Relaxed structures from a DFT study of Se on Pt's site at the coherent twin boundary on (111) in Pt (Fm-3m)

They can include metastable forms and reference structures, such as a clean host or a free molecule. Learned potentials proposed many of the starting structures, and made any amorphous part.

A guest at one site (Pt191Se), relaxed in r2SCAN:
192
Lattice="8.3613 -4.8274 0 0 9.6548 0 0 0 36.4897" pbc="T T T"
Pt 5.574 -3.218 2.234
Pt 1.397 -0.806 2.235
Pt 4.177 -0.806 2.235
Pt 6.959 -0.8 2.229
Pt 0 1.613 2.235
Pt 2.787 1.609 2.234
Pt 5.574 1.613 2.235
Pt 1.391 4.021 2.235
Pt 4.183 4.021 2.235
Pt 6.976 4.028 2.229
Pt 0 6.437 2.234
Pt 2.787 6.427 2.229
Pt 6.971 -4.02 4.509
Pt 5.57 -1.608 4.509
Pt 8.353 -1.604 4.501
Pt 1.395 0.805 4.51
Pt 4.179 0.805 4.51
Pt 6.965 0.807 4.509
Pt 2.787 3.217 4.51
Pt 5.583 3.223 4.501
Pt 1.393 5.628 4.509
Pt 4.181 5.628 4.509
Pt 0.004 8.047 4.509
Pt 2.787 8.036 4.501
Pt 6.965 -2.411 6.778
Pt 0.008 0.004 6.787
Pt 2.787 -0.006 6.784
Pt 5.567 0.004 6.787
Pt 8.357 0.001 6.778
Pt 1.388 2.417 6.784
Pt 4.186 2.417 6.784
Pt 6.97 2.417 6.778
Pt 2.787 4.819 6.787
Pt 5.578 4.828 6.778
Pt 1.395 7.237 6.778
Pt 4.179 7.237 6.778
Pt 5.574 -3.218 9.085
Pt 8.343 -3.215 9.085
Pt 4.187 -0.822 9.085
Pt 6.964 -0.803 9.085
Se 2.787 1.609 9.085
Pt 5.592 1.613 9.085
Pt 1.381 4.037 9.085
Pt 4.193 4.037 9.085
Pt 6.971 4.025 9.085
Pt 0 6.437 9.085
Pt 2.787 6.433 9.085
Pt 1.387 8.833 9.085
Pt 6.965 -2.411 11.392
Pt 0.008 0.004 11.383
Pt 2.787 -0.006 11.387
Pt 5.567 0.004 11.383
Pt 8.357 0.001 11.392
Pt 1.388 2.417 11.387
Pt 4.186 2.417 11.387
Pt 6.97 2.417 11.392
Pt 2.787 4.819 11.383
Pt 5.578 4.828 11.392
Pt 1.395 7.237 11.392
Pt 4.179 7.237 11.392
Pt 6.971 -4.02 13.661
Pt 5.57 -1.608 13.661
Pt 8.353 -1.604 13.67
Pt 1.395 0.805 13.66
Pt 4.179 0.805 13.66
Pt 6.965 0.807 13.661
Pt 2.787 3.217 13.66
Pt 5.583 3.223 13.67
Pt 1.393 5.628 13.661
Pt 4.181 5.628 13.661
Pt 0.004 8.047 13.661
Pt 2.787 8.036 13.67
Pt 5.574 -3.218 15.937
Pt 1.397 -0.806 15.936
Pt 4.177 -0.806 15.936
Pt 6.959 -0.8 15.942
Pt 0 1.613 15.936
Pt 2.787 1.609 15.936
Pt 5.574 1.613 15.936
Pt 1.391 4.021 15.936
Pt 4.183 4.021 15.936
Pt 6.976 4.028 15.942
Pt 0 6.437 15.937
Pt 2.787 6.427 15.942
Pt 4.181 -2.414 18.212
Pt 6.968 -2.414 18.212
Pt 0.002 0.001 18.212
Pt 2.787 0 18.212
Pt 5.573 0.001 18.212
Pt 1.394 2.414 18.212
Pt 4.181 2.414 18.212
Pt 6.968 2.414 18.212
Pt 0 4.827 18.212
Pt 2.787 4.826 18.212
Pt 5.574 4.827 18.212
Pt 1.393 7.241 18.212
Pt 6.967 -4.023 20.487
Pt 2.787 -1.609 20.487
Pt 5.574 -1.61 20.487
Pt 1.392 0.804 20.486
Pt 4.182 0.804 20.486
Pt 6.968 0.805 20.487
Pt 0 3.218 20.487
Pt 2.787 3.22 20.486
Pt 5.574 3.218 20.487
Pt 1.393 5.632 20.487
Pt 4.181 5.632 20.487
Pt 0 8.045 20.487
Pt 5.574 -3.218 22.761
Pt 1.394 -0.804 22.76
Pt 4.181 -0.804 22.76
Pt 6.968 -0.805 22.76
Pt 0 1.609 22.76
Pt 2.787 1.609 22.758
Pt 5.574 1.609 22.76
Pt 1.394 4.023 22.76
Pt 4.18 4.023 22.76
Pt 6.968 4.023 22.76
Pt 0 6.437 22.761
Pt 2.787 6.437 22.76
Pt 4.181 -2.413 25.03
Pt 6.968 -2.414 25.03
Pt 0 0 25.03
Pt 2.787 0 25.03
Pt 5.575 0 25.03
Pt 1.394 2.414 25.03
Pt 4.181 2.414 25.03
Pt 6.967 2.413 25.03
Pt 0.001 4.827 25.03
Pt 2.787 4.828 25.03
Pt 5.574 4.827 25.03
Pt 1.393 7.242 25.03
Pt 6.968 -4.022 27.33
Pt 2.787 -1.609 27.33
Pt 5.574 -1.609 27.33
Pt 1.393 0.804 27.33
Pt 4.181 0.804 27.33
Pt 6.968 0.805 27.33
Pt 0 3.218 27.33
Pt 2.787 3.219 27.33
Pt 5.574 3.218 27.33
Pt 1.393 5.632 27.33
Pt 4.181 5.632 27.33
Pt 0 8.046 27.33
Pt 4.181 -2.413 29.63
Pt 6.968 -2.414 29.63
Pt 0 0 29.63
Pt 2.787 0 29.63
Pt 5.575 0 29.63
Pt 1.394 2.414 29.63
Pt 4.181 2.414 29.63
Pt 6.967 2.413 29.63
Pt 0.001 4.827 29.63
Pt 2.787 4.828 29.63
Pt 5.574 4.827 29.63
Pt 1.393 7.242 29.63
Pt 5.574 -3.218 31.899
Pt 1.394 -0.804 31.9
Pt 4.181 -0.804 31.9
Pt 6.968 -0.805 31.9
Pt 0 1.609 31.9
Pt 2.787 1.609 31.902
Pt 5.574 1.609 31.9
Pt 1.394 4.023 31.9
Pt 4.18 4.023 31.9
Pt 6.968 4.023 31.9
Pt 0 6.437 31.899
Pt 2.787 6.437 31.9
Pt 6.967 -4.023 34.173
Pt 2.787 -1.609 34.174
Pt 5.574 -1.61 34.173
Pt 1.392 0.804 34.175
Pt 4.182 0.804 34.175
Pt 6.968 0.805 34.173
Pt 0 3.218 34.174
Pt 2.787 3.22 34.175
Pt 5.574 3.218 34.174
Pt 1.393 5.632 34.173
Pt 4.181 5.632 34.173
Pt 0 8.045 34.173
Pt 4.181 -2.414 36.449
Pt 6.968 -2.414 36.449
Pt 0.002 0.001 36.448
Pt 2.787 0 36.449
Pt 5.573 0.001 36.448
Pt 1.394 2.414 36.449
Pt 4.181 2.414 36.449
Pt 6.968 2.414 36.449
Pt 0 4.827 36.449
Pt 2.787 4.826 36.448
Pt 5.574 4.827 36.449
Pt 1.393 7.241 36.449

A guest at one site (Pt191Se), relaxed in r2SCAN:
192
Lattice="8.3613 -4.8274 0 0 9.6548 0 0 0 36.4897" pbc="T T T"
Pt 5.567 -3.214 2.23
Pt 1.397 -0.806 2.221
Pt 4.18 -0.804 2.233
Pt 6.968 -0.805 2.233
Pt 0 1.613 2.221
Pt 2.794 1.613 2.23
Pt 5.575 1.61 2.233
Pt 1.393 4.022 2.233
Pt 4.181 4.023 2.233
Pt 6.964 4.021 2.221
Pt 0 6.429 2.23
Pt 2.787 6.437 2.233
Pt 6.935 -4.004 4.491
Pt 2.793 -1.612 4.519
Pt 5.571 -1.603 4.513
Pt 1.426 0.823 4.491
Pt 4.188 0.805 4.513
Pt 6.964 0.799 4.513
Pt 0 3.225 4.519
Pt 2.791 3.224 4.513
Pt 5.568 3.215 4.519
Pt 1.397 5.626 4.513
Pt 4.174 5.632 4.513
Pt 0 8.008 4.491
Se 0 0 6.391
Pt 4.188 -2.418 6.792
Pt 6.97 -2.404 6.808
Pt 2.795 -0.007 6.808
Pt 5.574 0 6.786
Pt 1.391 2.424 6.808
Pt 4.173 2.409 6.792
Pt 6.958 2.411 6.808
Pt 0 4.836 6.792
Pt 2.787 4.827 6.786
Pt 5.567 4.82 6.808
Pt 1.404 7.238 6.808
Pt 5.599 -3.233 9.094
Pt 1.406 -0.812 9.11
Pt 4.188 -0.812 9.095
Pt 6.971 -0.794 9.095
Pt 0 1.623 9.11
Pt 2.762 1.595 9.094
Pt 5.564 1.606 9.095
Pt 1.391 4.033 9.095
Pt 4.173 4.015 9.095
Pt 6.956 4.016 9.11
Pt 2.797 6.434 9.095
Pt 0 6.465 9.094
Pt 4.173 -2.409 11.393
Pt 6.96 -2.415 11.405
Pt 0 0 11.389
Pt 2.79 0.008 11.405
Pt 5.574 0 11.397
Pt 1.402 2.412 11.405
Pt 4.189 2.418 11.393
Pt 6.973 2.407 11.405
Pt 0 4.818 11.393
Pt 2.787 4.827 11.397
Pt 5.571 4.835 11.405
Pt 1.388 7.235 11.405
Pt 6.969 -4.024 13.67
Pt 2.784 -1.607 13.669
Pt 5.569 -1.609 13.668
Pt 1.392 0.804 13.67
Pt 4.183 0.809 13.668
Pt 6.97 0.8 13.668
Pt 0 3.214 13.669
Pt 2.792 3.218 13.668
Pt 5.578 3.22 13.669
Pt 1.391 5.628 13.668
Pt 4.178 5.636 13.668
Pt 0 8.047 13.67
Pt 5.573 -3.218 15.942
Pt 1.393 -0.804 15.942
Pt 4.181 -0.804 15.939
Pt 6.967 -0.805 15.939
Pt 0 1.609 15.942
Pt 2.788 1.61 15.942
Pt 5.575 1.609 15.939
Pt 1.394 4.023 15.939
Pt 4.181 4.023 15.939
Pt 6.968 4.023 15.942
Pt 0 6.435 15.942
Pt 2.787 6.436 15.939
Pt 4.18 -2.414 18.215
Pt 6.967 -2.413 18.214
Pt 0 0 18.215
Pt 2.788 0 18.214
Pt 5.574 0 18.214
Pt 1.394 2.414 18.214
Pt 4.181 2.414 18.215
Pt 6.967 2.413 18.214
Pt 0 4.827 18.215
Pt 2.787 4.827 18.214
Pt 5.574 4.827 18.214
Pt 1.394 7.241 18.214
Pt 6.968 -4.023 20.488
Pt 2.787 -1.609 20.488
Pt 5.575 -1.609 20.488
Pt 1.393 0.804 20.488
Pt 4.18 0.804 20.488
Pt 6.968 0.805 20.488
Pt 0 3.218 20.488
Pt 2.787 3.218 20.488
Pt 5.574 3.218 20.488
Pt 1.394 5.632 20.488
Pt 4.181 5.632 20.488
Pt 0 8.046 20.488
Pt 5.574 -3.218 22.76
Pt 1.394 -0.805 22.761
Pt 4.181 -0.805 22.761
Pt 6.968 -0.805 22.761
Pt 0 1.61 22.761
Pt 2.787 1.609 22.76
Pt 5.574 1.609 22.761
Pt 1.394 4.023 22.761
Pt 4.181 4.023 22.761
Pt 6.967 4.023 22.761
Pt 0 6.437 22.76
Pt 2.787 6.437 22.761
Pt 4.181 -2.414 25.03
Pt 6.968 -2.413 25.029
Pt 0 0 25.03
Pt 2.787 0 25.029
Pt 5.574 0 25.03
Pt 1.393 2.414 25.029
Pt 4.18 2.413 25.03
Pt 6.967 2.414 25.029
Pt 0 4.828 25.03
Pt 2.787 4.827 25.03
Pt 5.574 4.827 25.029
Pt 1.394 7.241 25.029
Pt 6.968 -4.023 27.329
Pt 2.787 -1.609 27.328
Pt 5.575 -1.609 27.329
Pt 1.394 0.805 27.329
Pt 4.18 0.804 27.329
Pt 6.967 0.805 27.329
Pt 0 3.218 27.328
Pt 2.786 3.218 27.329
Pt 5.574 3.218 27.328
Pt 1.394 5.633 27.329
Pt 4.181 5.631 27.329
Pt 0 8.045 27.329
Pt 4.18 -2.414 29.628
Pt 6.967 -2.413 29.627
Pt 0 0 29.629
Pt 2.788 0 29.627
Pt 5.574 0 29.628
Pt 1.394 2.414 29.627
Pt 4.181 2.414 29.628
Pt 6.968 2.413 29.627
Pt 0 4.827 29.628
Pt 2.787 4.827 29.628
Pt 5.574 4.828 29.627
Pt 1.394 7.241 29.627
Pt 5.573 -3.218 31.897
Pt 1.394 -0.805 31.895
Pt 4.181 -0.804 31.897
Pt 6.967 -0.805 31.897
Pt 0 1.61 31.895
Pt 2.788 1.61 31.897
Pt 5.575 1.609 31.897
Pt 1.394 4.022 31.897
Pt 4.18 4.024 31.897
Pt 6.967 4.022 31.895
Pt 0 6.435 31.897
Pt 2.786 6.436 31.897
Pt 6.967 -4.023 34.168
Pt 2.781 -1.606 34.166
Pt 5.572 -1.609 34.171
Pt 1.394 0.805 34.168
Pt 4.182 0.806 34.171
Pt 6.969 0.803 34.171
Pt 0 3.212 34.166
Pt 2.789 3.219 34.171
Pt 5.58 3.222 34.166
Pt 1.393 5.63 34.171
Pt 4.179 5.634 34.171
Pt 0 8.045 34.168
Pt 4.167 -2.406 36.438
Pt 6.96 -2.415 36.444
Pt 0 0 36.439
Pt 2.789 0.007 36.444
Pt 5.574 0 36.447
Pt 1.401 2.412 36.444
Pt 4.195 2.422 36.438
Pt 6.973 2.408 36.444
Pt 0 4.811 36.438
Pt 2.787 4.827 36.447
Pt 5.572 4.835 36.444
Pt 1.388 7.236 36.444

A guest at one site (Pt191Se), relaxed in r2SCAN:
192
Lattice="8.3613 -4.8274 0 0 9.6548 0 0 0 36.4897" pbc="T T T"
Pt 5.577 -3.216 2.223
Pt 1.394 -0.795 2.226
Pt 4.167 -0.797 2.229
Pt 6.967 -0.808 2.223
Pt 0.009 1.604 2.226
Pt 2.778 1.604 2.226
Pt 5.571 1.611 2.223
Pt 1.394 4.007 2.229
Pt 4.181 4.019 2.223
Pt 6.981 4.031 2.229
Pt 0.003 6.438 2.223
Pt 2.784 6.438 2.223
Pt 6.963 -4.015 4.491
Pt 5.567 -1.605 4.498
Pt 8.352 -1.609 4.491
Pt 4.185 0.812 4.491
Pt 6.968 0.805 4.499
Pt 2.796 3.218 4.491
Pt 5.581 3.222 4.498
Pt 1.394 5.624 4.498
Pt 4.181 5.632 4.499
Pt 0.004 8.038 4.491
Pt 2.783 8.038 4.491
Se 1.394 0.805 4.971
Pt 6.962 -2.41 6.779
Pt 2.832 -0.026 6.82
Pt 5.587 -0.002 6.779
Pt 8.357 0.012 6.779
Pt 4.187 2.417 6.779
Pt 6.96 2.404 6.779
Pt 1.394 2.466 6.82
Pt 2.792 4.839 6.779
Pt 5.562 4.825 6.779
Pt 8.316 4.801 6.82
Pt 1.394 7.234 6.779
Pt 4.189 7.231 6.779
Pt 1.394 -0.804 9.107
Pt 4.203 -0.817 9.097
Pt 6.978 -0.806 9.091
Pt 0 1.609 9.107
Pt 2.787 1.609 9.107
Pt 5.568 1.601 9.091
Pt 8.358 1.619 9.091
Pt 1.394 4.049 9.097
Pt 4.171 4.021 9.091
Pt 6.945 4.01 9.097
Pt 2.791 6.446 9.091
Pt 5.581 6.429 9.091
Pt 6.965 -2.412 11.396
Pt 2.79 -0.002 11.396
Pt 5.576 0.002 11.399
Pt 8.358 0.001 11.399
Pt 1.394 2.417 11.396
Pt 4.184 2.415 11.396
Pt 6.969 2.411 11.399
Pt 2.79 4.828 11.399
Pt 5.572 4.83 11.399
Pt 8.358 4.826 11.396
Pt 1.394 7.238 11.396
Pt 4.18 7.238 11.399
Pt 6.968 -4.023 13.665
Pt 2.787 -1.609 13.665
Pt 5.575 -1.609 13.666
Pt 1.394 0.805 13.663
Pt 4.18 0.805 13.665
Pt 6.968 0.805 13.672
Pt 0 3.218 13.665
Pt 2.787 3.218 13.665
Pt 5.574 3.218 13.666
Pt 1.394 5.633 13.666
Pt 4.181 5.632 13.672
Pt 0 8.046 13.665
Pt 5.575 -3.218 15.939
Pt 1.394 -0.804 15.936
Pt 4.181 -0.805 15.937
Pt 6.968 -0.805 15.939
Pt 0 1.609 15.936
Pt 2.787 1.609 15.936
Pt 5.574 1.609 15.939
Pt 1.394 4.023 15.937
Pt 4.18 4.023 15.939
Pt 6.967 4.023 15.937
Pt 0 6.437 15.939
Pt 2.787 6.437 15.939
Pt 4.181 -2.413 18.212
Pt 6.968 -2.414 18.211
Pt 0 0 18.211
Pt 2.787 0 18.211
Pt 5.574 0 18.212
Pt 1.394 2.413 18.211
Pt 4.18 2.413 18.211
Pt 6.968 2.414 18.212
Pt 0 4.827 18.212
Pt 2.787 4.827 18.212
Pt 5.574 4.827 18.212
Pt 1.394 7.242 18.211
Pt 6.968 -4.023 20.485
Pt 2.787 -1.609 20.485
Pt 5.574 -1.609 20.485
Pt 1.394 0.805 20.485
Pt 4.18 0.804 20.485
Pt 6.968 0.805 20.485
Pt 0 3.218 20.485
Pt 2.787 3.218 20.485
Pt 5.574 3.218 20.485
Pt 1.394 5.632 20.485
Pt 4.181 5.632 20.485
Pt 0 8.046 20.485
Pt 5.574 -3.218 22.757
Pt 1.394 -0.805 22.757
Pt 4.181 -0.805 22.757
Pt 6.968 -0.805 22.757
Pt 0 1.609 22.757
Pt 2.787 1.609 22.757
Pt 5.574 1.609 22.757
Pt 1.394 4.023 22.757
Pt 4.18 4.023 22.757
Pt 6.968 4.023 22.757
Pt 0 6.437 22.757
Pt 2.787 6.437 22.757
Pt 4.181 -2.414 25.025
Pt 6.969 -2.414 25.026
Pt 0 0 25.027
Pt 2.787 0 25.027
Pt 5.574 0 25.025
Pt 1.394 2.414 25.027
Pt 4.18 2.413 25.026
Pt 6.968 2.414 25.025
Pt 0 4.827 25.025
Pt 2.787 4.827 25.025
Pt 5.574 4.827 25.025
Pt 1.394 7.242 25.026
Pt 6.968 -4.023 27.326
Pt 2.787 -1.609 27.326
Pt 5.574 -1.609 27.324
Pt 1.394 0.805 27.328
Pt 4.18 0.804 27.326
Pt 6.968 0.805 27.322
Pt 0 3.218 27.326
Pt 2.787 3.218 27.326
Pt 5.574 3.218 27.324
Pt 1.394 5.632 27.324
Pt 4.181 5.632 27.322
Pt 0 8.046 27.326
Pt 4.181 -2.414 29.622
Pt 6.968 -2.414 29.624
Pt 2.788 -0.001 29.628
Pt 5.575 0 29.622
Pt 1.394 2.415 29.628
Pt 4.18 2.413 29.624
Pt 6.967 2.414 29.622
Pt 0 4.828 29.622
Pt 2.787 4.828 29.622
Pt 5.574 4.827 29.622
Pt 8.36 4.827 29.628
Pt 1.394 7.242 29.624
Pt 1.394 -0.804 31.895
Pt 4.182 -0.805 31.895
Pt 6.969 -0.805 31.89
Pt 0 1.609 31.895
Pt 2.787 1.609 31.895
Pt 5.573 1.608 31.89
Pt 8.36 1.611 31.89
Pt 1.394 4.024 31.895
Pt 4.179 4.023 31.89
Pt 6.967 4.022 31.895
Pt 2.788 6.438 31.89
Pt 5.575 6.435 31.89
Pt 6.969 -4.021 34.166
Pt 2.785 -1.609 34.166
Pt 5.568 -1.605 34.159
Pt 1.394 0.805 34.172
Pt 4.179 0.806 34.166
Pt 6.968 0.805 34.163
Pt -0.001 3.216 34.166
Pt 2.788 3.216 34.166
Pt 5.581 3.222 34.159
Pt 1.394 5.624 34.159
Pt 4.181 5.632 34.163
Pt 0.002 8.046 34.166
Pt 6.951 -2.404 36.424
Pt 0.002 0.001 36.447
Pt 2.785 0.001 36.447
Pt 5.57 0.005 36.441
Pt 8.359 -0.006 36.441
Pt 1.394 2.411 36.447
Pt 4.197 2.423 36.424
Pt 6.974 2.415 36.441
Pt 2.789 4.821 36.441
Pt 5.578 4.832 36.441
Pt 1.394 7.222 36.424
Pt 4.174 7.242 36.441

A guest at one site (Pt191Se), relaxed in r2SCAN:
192
Lattice="8.3613 -4.8274 0 0 9.6548 0 0 0 36.4897" pbc="T T T"
Pt 5.574 -3.218 2.228
Pt 8.356 -3.21 2.217
Pt 4.176 -0.814 2.217
Pt 6.96 -0.8 2.226
Pt 5.58 1.617 2.217
Pt 1.383 4.024 2.217
Pt 4.191 4.024 2.217
Pt 6.976 4.028 2.226
Pt 0 6.437 2.228
Pt 2.787 6.427 2.226
Pt 1.398 8.841 2.217
Se 2.787 1.609 2.663
Pt 5.579 -1.617 4.51
Pt 8.354 -1.605 4.508
Pt 1.356 0.783 4.54
Pt 4.218 0.783 4.54
Pt 6.977 0.805 4.51
Pt 5.581 3.222 4.508
Pt 8.357 3.211 4.51
Pt 2.787 3.261 4.54
Pt 1.389 5.64 4.51
Pt 4.185 5.64 4.51
Pt 6.959 5.632 4.51
Pt 2.787 8.037 4.508
Pt 4.18 -2.414 6.79
Pt 6.967 -2.413 6.79
Pt 2.787 -0.005 6.802
Pt 5.583 -0.005 6.795
Pt 1.389 2.416 6.802
Pt 4.185 2.416 6.802
Pt 6.968 2.414 6.79
Pt -0.001 4.827 6.79
Pt 2.787 4.837 6.795
Pt 5.575 4.827 6.79
Pt 8.353 4.822 6.795
Pt 1.394 7.241 6.79
Pt 5.574 -3.218 9.093
Pt 8.36 -3.232 9.094
Pt 4.193 -0.799 9.094
Pt 6.995 -0.82 9.104
Pt 2.787 1.609 9.095
Pt 5.575 1.595 9.094
Pt 1.405 4.031 9.094
Pt 4.169 4.031 9.094
Pt 6.941 4.007 9.104
Pt 0 6.437 9.093
Pt 2.787 6.468 9.104
Pt 1.381 8.856 9.094
Pt 4.183 -2.411 11.397
Pt 6.969 -2.418 11.397
Pt 2.787 0 11.391
Pt 5.577 -0.002 11.395
Pt 1.393 2.414 11.391
Pt 4.181 2.414 11.391
Pt 6.966 2.41 11.397
Pt 0.004 4.828 11.397
Pt 2.787 4.831 11.395
Pt 5.57 4.828 11.397
Pt 8.358 4.826 11.395
Pt 1.391 7.244 11.397
Pt 6.967 -4.023 13.664
Pt 2.787 -1.608 13.664
Pt 5.574 -1.609 13.664
Pt 1.394 0.805 13.662
Pt 4.181 0.805 13.662
Pt 6.968 0.805 13.664
Pt 0.001 3.218 13.664
Pt 2.787 3.218 13.662
Pt 5.573 3.218 13.664
Pt 1.393 5.632 13.664
Pt 4.181 5.632 13.664
Pt 0 8.045 13.664
Pt 5.574 -3.218 15.937
Pt 1.394 -0.804 15.935
Pt 4.18 -0.804 15.935
Pt 6.967 -0.804 15.934
Pt 0 1.609 15.935
Pt 2.787 1.609 15.935
Pt 5.574 1.609 15.935
Pt 1.394 4.022 15.935
Pt 4.181 4.022 15.935
Pt 6.968 4.023 15.934
Pt 0 6.437 15.937
Pt 2.787 6.436 15.934
Pt 4.181 -2.414 18.209
Pt 6.968 -2.414 18.209
Pt 0 0 18.209
Pt 2.787 0 18.21
Pt 5.574 0 18.209
Pt 1.394 2.414 18.21
Pt 4.18 2.414 18.21
Pt 6.968 2.414 18.209
Pt 0 4.827 18.209
Pt 2.787 4.827 18.209
Pt 5.574 4.827 18.209
Pt 1.394 7.241 18.209
Pt 6.968 -4.023 20.483
Pt 2.787 -1.609 20.483
Pt 5.574 -1.609 20.483
Pt 1.394 0.805 20.484
Pt 4.181 0.805 20.484
Pt 6.968 0.804 20.483
Pt 0 3.218 20.483
Pt 2.787 3.218 20.484
Pt 5.574 3.218 20.483
Pt 1.394 5.632 20.483
Pt 4.181 5.632 20.483
Pt 0 8.046 20.483
Pt 5.574 -3.218 22.754
Pt 1.394 -0.804 22.755
Pt 4.18 -0.804 22.755
Pt 6.967 -0.804 22.755
Pt 0 1.609 22.755
Pt 2.787 1.609 22.757
Pt 5.574 1.609 22.755
Pt 1.394 4.023 22.755
Pt 4.181 4.023 22.755
Pt 6.968 4.023 22.755
Pt 0 6.437 22.754
Pt 2.787 6.436 22.755
Pt 4.18 -2.414 25.022
Pt 6.968 -2.413 25.022
Pt 0.001 0.001 25.024
Pt 2.787 0 25.027
Pt 5.573 0.001 25.024
Pt 1.394 2.414 25.027
Pt 4.18 2.414 25.027
Pt 6.968 2.414 25.022
Pt 0 4.827 25.022
Pt 2.787 4.826 25.024
Pt 5.575 4.827 25.022
Pt 1.394 7.241 25.022
Pt 6.968 -4.023 27.321
Pt 2.787 -1.61 27.322
Pt 5.574 -1.609 27.321
Pt 1.393 0.804 27.328
Pt 4.181 0.804 27.328
Pt 6.968 0.805 27.321
Pt -0.001 3.219 27.322
Pt 2.787 3.219 27.328
Pt 5.575 3.219 27.322
Pt 1.393 5.632 27.321
Pt 4.181 5.632 27.321
Pt 0 8.046 27.321
Pt 4.182 -2.412 29.62
Pt 6.969 -2.415 29.62
Pt 2.787 0 29.624
Pt 5.576 -0.001 29.624
Pt 1.394 2.414 29.624
Pt 4.18 2.414 29.624
Pt 6.967 2.412 29.62
Pt 0.002 4.827 29.62
Pt 2.787 4.829 29.624
Pt 5.572 4.827 29.62
Pt 8.36 4.827 29.624
Pt 1.393 7.243 29.62
Pt 5.574 -3.218 31.89
Pt 1.396 -0.804 31.892
Pt 4.178 -0.804 31.892
Pt 6.96 -0.8 31.885
Pt 0.002 1.611 31.892
Pt 2.787 1.609 31.897
Pt 5.573 1.611 31.892
Pt 1.392 4.02 31.892
Pt 4.182 4.02 31.892
Pt 6.975 4.027 31.885
Pt 0 6.437 31.89
Pt 2.787 6.428 31.885
Pt 8.344 -1.599 34.149
Pt 5.591 3.228 34.149
Pt 2.787 8.026 34.149
Pt 6.972 -4.017 34.166
Pt 5.567 -1.608 34.166
Pt 1.395 0.806 34.171
Pt 4.179 0.806 34.171
Pt 6.964 0.81 34.166
Pt 2.787 3.216 34.171
Pt 1.391 5.626 34.166
Pt 4.183 5.626 34.166
Pt 0.007 8.047 34.166
Pt 6.97 -2.411 36.439
Pt 0.013 0.008 36.444
Pt 2.787 0.008 36.437
Pt 5.561 0.008 36.444
Pt 8.36 -0.003 36.439
Pt 1.401 2.41 36.437
Pt 4.174 2.41 36.437
Pt 6.966 2.416 36.439
Pt 2.787 4.812 36.444
Pt 5.575 4.825 36.439
Pt 1.397 7.242 36.439
Pt 4.178 7.242 36.439
